Relaxed point defects in HfY2Cu4Ge4 (Imm2)

Each is one defect in a periodic cell, named by the atoms that it adds and removes. Nearby atoms may have rearranged, and its site needn't be the most stable one. Unless it was free, the lattice is the bulk crystal's, which may come from another functional.

One Y vacancy (Cu20Ge20Hf5Y9), relaxed in r2SCAN:
54
Lattice="-6.1371 3.3159 6.7831 -6.1371 3.3159 -6.7831 4.0914 -13.2634 0" pbc="T T T"
Y -4.098 -6.644 -5.051
Y -4.085 0.012 -5.051
Cu -2.043 -8.698 -4.437
Cu -2.063 -4.565 -4.447
Cu -6.12 -2.067 -4.447
Cu -6.14 2.066 -4.437
Ge 0.007 -9.964 -3.798
Ge -4.091 -3.316 -3.791
Ge -8.19 3.332 -3.798
Ge -2.061 -6.651 -2.921
Ge -6.122 0.019 -2.921
Cu -4.143 -7.905 -2.284
Cu 0.013 -7.922 -2.296
Cu -4.129 -5.365 -2.317
Cu -4.054 -1.267 -2.317
Cu -8.195 1.29 -2.296
Cu -4.04 1.274 -2.284
Hf -6.143 -3.316 -1.76
Hf -2.04 -3.316 -1.76
Hf -6.137 3.316 -1.701
Y -6.127 -6.654 -0.055
Ge -8.179 -4.572 -0.076
Ge -4.095 -4.567 -0.059
Ge -4.088 -2.065 -0.059
Ge -0.004 -2.06 -0.076
Y -2.056 0.022 -0.055
Ge -4.032 -8.727 -0.015
Ge -0.043 -8.715 -0.011
Y -2.047 -6.648 0.006
Ge 0.002 -4.565 -0.042
Ge -8.185 -2.067 -0.042
Y -6.136 0.016 0.006
Ge -8.14 2.083 -0.011
Ge -4.151 2.095 -0.015
Y -6.143 -3.315 1.738
Y -2.04 -3.316 1.738
Cu -4.029 -7.906 2.33
Cu -4.108 -5.389 2.318
Cu -4.074 -1.243 2.318
Cu -4.154 1.274 2.33
Cu -0.052 -7.909 2.35
Cu -8.131 1.277 2.35
Ge -2.047 -6.568 3.005
Ge -6.136 -0.063 3.005
Ge -0.062 -9.961 3.762
Ge -4.091 -3.316 3.847
Ge -8.121 3.329 3.762
Cu -2.034 -8.656 4.404
Cu -6.149 2.024 4.404
Cu -2.034 -4.577 4.492
Cu -6.149 -2.055 4.492
Hf -4.098 -6.635 5.032
Hf -4.085 0.003 5.032
Y -4.091 -3.316 6.771

One Hf vacancy (Cu20Ge20Hf4Y10), relaxed in r2SCAN:
54
Lattice="-6.1371 3.3159 6.7831 -6.1371 3.3159 -6.7831 4.0914 -13.2634 0" pbc="T T T"
Y -4.084 -6.638 -5.039
Y -4.099 0.007 -5.039
Cu -2.039 -8.697 -4.41
Cu -2.037 -4.577 -4.424
Cu -6.146 -2.054 -4.424
Cu -6.143 2.065 -4.41
Ge -4.091 -3.316 -3.78
Ge -0.031 -9.95 -3.705
Ge -8.152 3.318 -3.705
Ge -2.05 -6.609 -2.931
Ge -6.133 -0.023 -2.931
Cu -4.124 -7.901 -2.29
Cu 0.017 -7.901 -2.301
Cu -4.104 -5.349 -2.295
Cu -4.079 -1.283 -2.295
Cu -8.2 1.27 -2.301
Cu -4.059 1.27 -2.29
Hf -6.142 -3.302 -1.748
Hf -2.041 -3.33 -1.748
Ge -4.094 -8.708 -0.039
Ge 0.006 -8.7 -0.043
Y -6.145 -6.644 0.014
Y -2.05 -6.645 -0.028
Ge -8.178 -4.559 -0.039
Ge -4.097 -4.565 -0.036
Ge -0.003 -4.57 -0.042
Ge -8.18 -2.062 -0.042
Ge -4.086 -2.067 -0.036
Ge -0.005 -2.073 -0.039
Y -6.133 0.014 -0.028
Y -2.038 0.012 0.014
Ge -8.189 2.068 -0.043
Ge -4.089 2.076 -0.039
Y -6.143 -3.323 1.741
Y -2.04 -3.309 1.741
Y -6.137 3.316 1.682
Cu -4.134 -7.879 2.337
Cu 0.024 -7.875 2.341
Cu -4.11 -5.394 2.328
Cu -4.073 -1.238 2.328
Cu -8.207 1.244 2.341
Cu -4.049 1.248 2.337
Ge -2.051 -6.647 2.982
Ge -6.132 0.016 2.982
Ge -0.011 -9.93 3.843
Ge -4.091 -3.316 3.838
Ge -8.172 3.298 3.843
Cu -2.052 -8.667 4.473
Cu -2.052 -4.605 4.467
Cu -6.131 -2.027 4.467
Cu -6.131 2.035 4.473
Hf -4.092 -6.626 5.033
Hf -4.091 -0.006 5.033
Y -4.091 -3.316 6.771

One Cu vacancy (Cu19Ge20Hf5Y10), relaxed in r2SCAN:
54
Lattice="-6.1371 3.3159 6.7831 -6.1371 3.3159 -6.7831 4.0914 -13.2634 0" pbc="T T T"
Y -4.037 -6.757 -5.029
Y -4.098 0.005 -5.039
Cu -6.119 -2.071 -4.473
Cu -2.049 -4.577 -4.444
Cu -6.152 2.147 -4.435
Ge -0.06 -9.869 -3.811
Ge -4.092 -3.292 -3.784
Ge -8.144 3.394 -3.807
Ge -2.05 -6.569 -2.894
Ge -6.138 0.02 -2.937
Cu -8.247 1.306 -2.364
Cu -4.042 1.304 -2.355
Cu -4.046 -7.897 -2.256
Cu -4.149 -5.338 -2.33
Cu -4.113 -1.269 -2.257
Cu -0.062 -7.901 -2.248
Hf -2.048 -9.916 -1.774
Hf -6.152 -3.274 -1.751
Hf -2.055 -3.34 -1.746
Ge -8.196 -4.579 -0.123
Ge -4.111 -4.561 -0.069
Ge 0.016 -4.553 -0.059
Ge -8.198 2.075 -0.087
Ge -4.092 2.065 -0.092
Ge -4.088 -8.683 0.009
Ge 0.018 -8.705 0.013
Y -6.145 -6.628 -0.034
Y -2.037 -6.624 -0.008
Ge -8.183 -2.083 -0.024
Ge -4.117 -2.071 0.019
Ge -0.011 -2.052 -0.005
Y -6.152 -0.005 -0.022
Y -2.06 -0.01 -0.031
Y -2.051 -3.341 1.737
Y -6.136 3.267 1.725
Y -6.202 -3.433 1.761
Cu -4.114 -5.42 2.26
Cu -8.196 1.235 2.287
Cu -4.087 1.197 2.255
Cu -4.101 -7.905 2.447
Cu 0.005 -7.921 2.409
Cu -4.097 -1.3 2.465
Ge -2.043 -6.566 2.972
Ge -6.144 0.032 2.991
Ge 0.003 -10.045 3.834
Ge -8.183 3.243 3.841
Ge -4.109 -3.428 3.854
Cu -2.035 -8.646 4.379
Cu -2.017 -4.566 4.513
Cu -6.084 -2.014 4.456
Cu -6.155 2.045 4.523
Hf -4.083 -6.572 5.015
Hf -4.091 0.065 5.036
Y -4.089 -3.326 6.774

One Ge vacancy (Cu20Ge19Hf5Y10), relaxed in r2SCAN:
54
Lattice="-6.1371 3.3159 6.7831 -6.1371 3.3159 -6.7831 4.0914 -13.2634 0" pbc="T T T"
Y -4.078 -6.661 -5.066
Y -4.1 -0.054 -5.04
Cu -2.079 -8.724 -4.455
Cu -2.047 -4.593 -4.493
Cu -6.144 -2.134 -4.497
Cu -6.139 1.988 -4.342
Ge -0.029 -9.932 -3.806
Ge -4.078 -3.334 -3.803
Ge -8.189 3.302 -3.774
Ge -2.053 -6.624 -2.911
Ge -6.206 -0.204 -2.887
Cu -4.159 1.259 -2.379
Cu -4.08 -7.93 -2.274
Cu -0.054 -7.922 -2.267
Cu -4.129 -5.373 -2.323
Cu -4.049 -1.298 -2.269
Cu -8.186 1.204 -2.34
Hf -6.134 -3.263 -1.809
Hf -2.049 -3.362 -1.735
Hf -6.153 3.314 -1.731
Ge -8.191 -2.064 -0.224
Ge -8.19 -4.565 -0.11
Ge -4.121 -4.581 -0.065
Ge 0.007 -4.593 -0.075
Ge -8.193 2.031 -0.078
Ge -4.086 2.043 -0.099
Ge -4.101 -8.721 0.001
Ge -0.022 -8.724 0.001
Y -6.155 -6.651 -0.018
Y 2.03 -6.666 -0.007
Ge -4.08 -2.094 0.004
Ge -0.018 -2.099 0.004
Y -6.134 -0.028 -0.015
Y -2.042 -0.028 -0.007
Y -2.06 -6.651 0.059
Y -6.172 -3.351 1.73
Y -6.142 3.256 1.74
Y -2.05 -3.441 1.78
Cu -4.098 -5.434 2.285
Cu -8.182 1.237 2.345
Cu -4.088 1.2 2.288
Cu -4.065 -7.9 2.407
Cu -0.058 -7.916 2.427
Cu -4.101 -1.332 2.441
Ge -6.146 -0.006 2.995
Cu -2.057 -6.558 3.056
Ge -0.012 -10.025 3.842
Ge -4.033 -3.514 3.892
Ge -8.18 3.307 3.858
Cu -2.036 -8.633 4.389
Cu -6.062 -2.06 4.428
Cu -6.158 2.023 4.524
Hf -4.114 -6.589 4.969
Hf -4.093 0.007 5.04
